Relaxed structures: Fd-3m TiW(100) [bcc (100)] on Fm-3m PbSe(100)

1 cell of TiW(100) on 1 of PbSe(100), with [01-1] along [011]; the film is strained by −3.1% and −3.1% in the plane and +3.8% along its normal. The learned potential PET-MAD placed the film on the substrate, for up to three pairs of terminations. DFT then relaxed up to 6 Å on each side of the interface, with the rest of the substrate held and the rest of the film rigid, and the same atoms of each slab alone.

The strained slab of Fd-3m TiW(100) [bcc (100)] alone (8 Ti and 8 W atoms), relaxed in r2SCAN+rVV10:
16
Lattice="4.3452 0 0 0 4.3452 0 0 0 25.6" pbc="T T F"
Ti 2.161 2.136 7.049
W 4.343 4.306 7.289
Ti 4.339 2.135 8.683
W 2.167 4.307 8.708
W 2.167 2.135 10.319
Ti 4.34 4.307 10.307
W 4.34 2.135 12.003
Ti 2.168 4.308 11.983
Ti 2.167 2.135 13.616
W 4.34 4.307 13.616
W 2.167 4.306 15.24
Ti 4.341 2.134 15.271
W 2.169 2.132 16.886
Ti 4.34 4.303 16.895
W 0.003 2.131 18.316
Ti 2.163 4.311 18.579
